Relaxed crystal structures

Ge3As4 (P-43m), relaxed in HSE06:
{"group": "P-43m", "cell": {"a": 5.463}, "sites": [["Ge", "3c", 0, 0.5, 0.5], ["As", "4e", 0.2207, 0.2207, 0.2207]]}

Cs4Ge9 (I4mm), relaxed in HSE06:
{"group": "I4mm", "cell": {"a": 10.407, "c": 9.018}, "sites": [["Cs", "8d", 0.2953, 0, 0.5], ["Ge", "2a", 0, 0, 0.261], ["Ge", "8d", 0.1929, 0, 0.0832], ["Ge", "8c", 0.1263, 0.1263, 0.8489]]}

Cs3Ge3As (R3m), relaxed in HSE06:
{"group": "R3m", "cell": {"a": 7.528, "c": 18.248}, "sites": [["Cs", "3a", 0, 0, 0.279], ["Cs", "3a", 0, 0, 0.5141], ["Cs", "3a", 0, 0, 0.7732], ["Ge", "9b", 0.8876, 0.1124, 0.9698], ["As", "3a", 0, 0, 0.0819]]}

Cs2LiGe3As (R3m), relaxed in HSE06:
{"group": "R3m", "cell": {"a": 6.875, "c": 16.255}, "sites": [["Li", "3a", 0, 0, 0.249], ["Cs", "3a", 0, 0, 0.491], ["Cs", "3a", 0, 0, 0.7391], ["Ge", "9b", 0.1223, 0.8777, 0.9611], ["As", "3a", 0, 0, 0.0869]]}

Cs2LiGe3As (P213), relaxed in HSE06:
{"group": "P2_13", "cell": {"a": 9.622}, "sites": [["Li", "4a", 0.2442, 0.2442, 0.2442], ["Cs", "4a", 0.5002, 0.5002, 0.5002], ["Cs", "4a", 0.7463, 0.7463, 0.7463], ["Ge", "12b", 0.0892, 0.903, 0.9043], ["As", "4a", 0.088, 0.088, 0.088]]}

Cs2LiGe3Sb (P213), relaxed in r2SCAN:
{"group": "P2_13", "cell": {"a": 9.817}, "sites": [["Li", "4a", 0.2586, 0.2586, 0.2586], ["Cs", "4a", 0.4993, 0.4993, 0.4993], ["Cs", "4a", 0.7484, 0.7484, 0.7484], ["Ge", "12b", 0.0821, 0.8988, 0.901], ["Sb", "4a", 0.0937, 0.0937, 0.0937]]}

Cs2NaGe3As (P213), relaxed in r2SCAN:
{"group": "P2_13", "cell": {"a": 10.011}, "sites": [["Na", "4a", 0.2454, 0.2454, 0.2454], ["Cs", "4a", 0.4964, 0.4964, 0.4964], ["Cs", "4a", 0.7449, 0.7449, 0.7449], ["Ge", "12b", 0.0867, 0.9014, 0.9173], ["As", "4a", 0.0854, 0.0854, 0.0854]]}

Rb2LiGe3As (P213), relaxed in HSE06:
{"group": "P2_13", "cell": {"a": 9.445}, "sites": [["Li", "4a", 0.2427, 0.2427, 0.2427], ["Rb", "4a", 0.4977, 0.4977, 0.4977], ["Rb", "4a", 0.7439, 0.7439, 0.7439], ["Ge", "12b", 0.0897, 0.8994, 0.9022], ["As", "4a", 0.0883, 0.0883, 0.0883]]}

Cs2AgGe3Sb (P213), relaxed in r2SCAN:
{"group": "P2_13", "cell": {"a": 9.794}, "sites": [["Ag", "4a", 0.2681, 0.2681, 0.2681], ["Cs", "4a", 0.5007, 0.5007, 0.5007], ["Cs", "4a", 0.7482, 0.7482, 0.7482], ["Ge", "12b", 0.0813, 0.9014, 0.898], ["Sb", "4a", 0.0962, 0.0962, 0.0962]]}

Cs8NaLi3Ge12As4 (R3), relaxed in r2SCAN:
{"group": "R3", "cell": {"a": 13.711, "c": 16.805}, "sites": [["Na", "3a", 0, 0, 0.2454], ["Li", "9b", 0.0025, 0.5056, 0.2515], ["Cs", "3a", 0, 0, 0.5022], ["Cs", "9b", 0.8322, 0.1676, 0.1661], ["Cs", "3a", 0, 0, 0.7476], ["Cs", "9b", 0.6682, 0.8373, 0.084], ["As", "3a", 0, 0, 0.0812], ["As", "9b", 0.1144, 0.7108, 0.3072], ["Ge", "9b", 0.1228, 0.0613, 0.9606], ["Ge", "9b", 0.1082, 0.8894, 0.3055], ["Ge", "9b", 0.6014, 0.7052, 0.3054], ["Ge", "9b", 0.1661, 0.3391, 0.4285]]}

Cs8Li4Ge12SbAs3 (R3), relaxed in r2SCAN:
{"group": "R3", "cell": {"a": 13.609, "c": 16.791}, "sites": [["Li", "3a", 0, 0, 0.258], ["Li", "9b", 0.004, 0.507, 0.2492], ["Cs", "3a", 0, 0, 0.5012], ["Cs", "9b", 0.832, 0.167, 0.1661], ["Cs", "3a", 0, 0, 0.744], ["Cs", "9b", 0.6646, 0.8356, 0.0835], ["Sb", "3a", 0, 0, 0.0935], ["As", "9b", 0.1075, 0.715, 0.3035], ["Ge", "9b", 0.124, 0.0616, 0.959], ["Ge", "9b", 0.1087, 0.8994, 0.3038], ["Ge", "9b", 0.6056, 0.7069, 0.3027], ["Ge", "9b", 0.1633, 0.3343, 0.426]]}

Cs8NaLi3Ge12As4 (R3), relaxed in HSE06:
{"group": "R3", "cell": {"a": 13.762, "c": 16.87}, "sites": [["Na", "3a", 0, 0, 0.2441], ["Li", "9b", 0.0032, 0.5069, 0.2518], ["Cs", "3a", 0, 0, 0.5014], ["Cs", "9b", 0.8326, 0.1695, 0.1661], ["Cs", "3a", 0, 0, 0.7465], ["Cs", "9b", 0.6692, 0.8389, 0.0843], ["As", "3a", 0, 0, 0.0797], ["As", "9b", 0.1154, 0.7112, 0.3077], ["Ge", "9b", 0.1226, 0.0612, 0.9593], ["Ge", "9b", 0.108, 0.8888, 0.306], ["Ge", "9b", 0.6018, 0.7051, 0.3053], ["Ge", "9b", 0.1658, 0.3397, 0.4287]]}
